Relaxed surfaces of Sn5Te6 (C2/m)

Miller indices refer to the conventional cell with roughly a = 7.6 Å, b = 13.2 Å, c = 7.6 Å, beta = 109.5°. A slab's termination, or an adsorbate's site, needn't be the most stable one. Unless it was free, the lattice is the bulk crystal's, which may come from another functional.

A (10-1) slab (20 Sn and 24 Te atoms), relaxed in r2SCAN:
44
Lattice="8.8075 0 0 0 13.2188 0 0 0 23.6606" pbc="T T F"
Te 2.136 0 6.705
Te 6.579 0 6.983
Te 6.521 4.276 7.049
Te 6.521 8.942 7.049
Te 2.185 4.284 7.052
Te 2.185 8.935 7.052
Sn 0.043 2.074 7.347
Sn 4.466 6.609 7.266
Sn 0.043 11.145 7.347
Sn 4.335 2.171 7.373
Sn 4.335 11.048 7.373
Sn 6.599 4.27 10.041
Sn 2.144 4.459 10.02
Sn 2.144 8.76 10.02
Sn 6.599 8.949 10.041
Te 0.006 2.138 10.247
Te 4.367 6.609 10.161
Te 0.006 11.081 10.247
Sn 6.538 0 10.288
Te 4.331 2.171 10.282
Te 8.794 6.609 10.273
Te 4.331 11.047 10.282
Te 6.554 0 13.388
Te 2.21 4.438 13.379
Te 6.535 4.471 13.413
Sn 0.003 6.609 13.372
Te 6.535 8.748 13.413
Te 2.21 8.781 13.379
Te 2.174 0 13.5
Sn 4.397 2.15 13.64
Sn 8.749 2.339 13.62
Sn 8.749 10.879 13.62
Sn 4.397 11.069 13.64
Sn 2.205 4.439 16.287
Sn 6.498 4.535 16.313
Sn 6.498 8.683 16.313
Sn 2.205 8.78 16.287
Sn 2.074 0 16.395
Te 0.019 2.333 16.612
Te 4.355 2.326 16.608
Te 0.019 10.886 16.612
Te 4.355 10.893 16.608
Te 8.769 6.609 16.678
Te 4.404 6.609 16.955

A (131) slab (20 Sn and 24 Te atoms), relaxed in r2SCAN:
44
Lattice="9.8648 0 0 3.9948 11.8059 0 0 0 23.7713" pbc="T T F"
Te 5.447 1.505 6.808
Te 9.497 3.41 7.142
Te 3.552 5.328 7.113
Te 7.364 7.452 7.115
Te 11.236 9.487 7.116
Te 5.345 11.345 7.082
Sn 4.525 8.351 7.33
Sn 8.281 0.616 7.407
Sn 2.483 2.482 7.406
Sn 6.397 4.392 7.405
Sn 8.455 10.474 7.443
Sn 11.31 9.348 10.045
Sn 3.471 5.404 10.085
Sn 7.461 7.365 10.085
Sn 5.357 11.352 10.128
Sn 9.445 3.466 10.228
Te 8.318 0.53 10.313
Te 2.502 2.46 10.306
Te 6.414 4.393 10.301
Te 10.398 6.407 10.307
Te 4.439 8.379 10.257
Te 8.405 10.38 10.335
Te 5.502 11.295 13.436
Te 5.473 1.49 13.515
Te 9.379 3.461 13.464
Te 3.498 5.475 13.47
Sn 10.332 6.402 13.543
Te 7.41 7.408 13.465
Te 11.458 9.338 13.458
Sn 8.549 10.323 13.643
Sn 8.467 0.521 13.726
Sn 2.451 2.503 13.686
Sn 6.441 4.464 13.686
Sn 5.451 11.201 16.329
Sn 5.387 1.518 16.441
Sn 3.515 5.477 16.366
Sn 7.429 7.386 16.365
Sn 11.495 9.253 16.365
Te 10.28 6.459 16.63
Te 8.54 0.381 16.655
Te 2.548 2.416 16.657
Te 6.36 4.54 16.658
Te 8.561 10.33 16.689
Te 4.465 8.364 16.963

A (11-1) slab (10 Sn and 12 Te atoms), relaxed in r2SCAN with the first 7 atoms held:
22
Lattice="7.6253 0 0 2.5182 8.4398 0 0 0 24.6213" pbc="T T F"
Sn 7.091 0.205 10.942
Sn 8.19 4.472 10.863
Te 1.918 1.781 11.845
Te 3.177 5.981 11.833
Sn 5.713 7.532 12.777
Te 5.731 0.643 13.72
Te 6.99 4.843 13.709
Sn 6.889 2.549 7.44
Te 1.698 4.067 8.105
Te 2.923 8.373 8.118
Sn 2.877 1.451 9.072
Sn 4.432 5.608 9.238
Te 6.925 7.122 10.007
Te 5.644 2.936 10.06
Sn 8.256 2.262 14.95
Sn 9.377 6.441 14.955
Te 4.309 8.014 15.679
Te 2.949 3.766 16.026
Sn 4.469 1.116 16.29
Sn 5.719 5.234 16.343
Te 6.718 2.629 17.43
Te 7.943 6.971 17.457

A (110) slab (10 Sn and 12 Te atoms), relaxed in r2SCAN:
22
Lattice="7.6253 0 0 -1.2748 7.5488 0 0 0 25.8368" pbc="T T F"
Te 1.871 2.87 7.245
Sn 7.074 1.237 7.773
Te 2.936 6.944 8.192
Sn 0.768 5.072 8.822
Te 5.585 3.436 9.153
Sn 3.11 1.76 9.711
Te 0.485 0.133 10.305
Sn 4.247 5.989 10.729
Te 1.835 4.144 11.38
Sn 6.8 2.443 11.778
Te 4.405 0.685 12.411
Te 5.739 4.929 13.426
Sn 3.344 3.171 14.058
Te 0.683 1.47 14.457
Sn 4.622 7.174 15.108
Te 2.033 5.481 15.532
Sn -0.591 3.854 16.126
Te 4.559 2.178 16.683
Sn 1.75 0.542 17.015
Te 5.933 6.218 17.645
Sn 3.07 4.377 18.064
Te 0.648 2.744 18.592
